Relaxed point defects in C36W35 (Cm)

Each is one defect in a periodic cell, named by the atoms that it adds and removes. Nearby atoms may have rearranged, and its site needn't be the most stable one. Unless it was free, the lattice is the bulk crystal's, which may come from another functional.

One interstitial H atom (C36HW35), relaxed in r2SCAN with the lattice free:
72
Lattice="0 -8.704 0 7.5806 13.0559 -0.0041 0.0117 0 11.3449" pbc="T T T"
W 0.007 -5.818 0.009
W 0.007 -2.886 0.009
H 0.009 0 0.009
W 5.078 2.915 0.026
W 2.531 4.352 0.032
W 5.078 5.789 0.026
W 5.076 8.704 0.031
W 2.571 -1.426 0.067
W 2.571 1.427 0.067
C 6.827 4.352 0.746
C 1.686 -2.889 1.443
C 4.238 1.473 1.441
C 1.686 2.889 1.443
C 4.238 7.231 1.441
C 6.768 8.704 1.429
C 1.806 0 1.507
C 6.695 2.988 1.451
C 4.187 4.352 1.464
C 6.695 5.716 1.451
W 0.018 -5.824 2.864
W 0.018 -2.88 2.864
W 2.559 -1.448 2.874
W 0.051 0 2.894
W 2.559 1.448 2.874
W 5.056 2.905 2.887
W 2.533 4.352 2.871
W 5.056 5.799 2.887
W 5.087 8.704 2.868
C 1.695 -2.899 4.29
C 1.71 0 4.298
C 4.234 1.446 4.294
C 1.695 2.9 4.29
C 4.22 4.352 4.292
C 6.763 5.797 4.29
C 4.234 7.259 4.294
C 6.769 8.704 4.273
C 6.763 11.611 4.29
W 0.025 -5.806 5.704
W 0.025 -2.897 5.704
W 2.551 -1.448 5.714
W 0.031 0 5.724
W 2.551 1.448 5.714
W 5.079 2.905 5.714
W 2.548 4.352 5.711
W 5.079 5.8 5.714
W 5.081 8.704 5.703
C 1.722 -2.898 7.127
C 1.712 0 7.148
C 4.238 1.453 7.13
C 1.722 2.899 7.127
C 4.239 4.352 7.12
C 6.762 5.792 7.136
C 4.238 7.251 7.13
C 6.762 8.704 7.116
C 6.762 11.617 7.136
W 0.024 -5.8 8.54
W 0.024 -2.903 8.54
W 2.559 -1.442 8.529
W 2.559 1.442 8.529
W 5.083 2.892 8.547
W 2.551 4.352 8.546
W 5.083 5.812 8.547
W 5.071 8.704 8.545
W 0.016 0 8.584
C 6.736 5.855 9.882
C 6.736 11.554 9.882
C 1.714 -2.867 9.975
C 4.215 -1.446 9.969
C 4.215 1.446 9.969
C 1.714 2.867 9.975
C 4.232 4.352 9.971
C 6.773 8.704 9.963
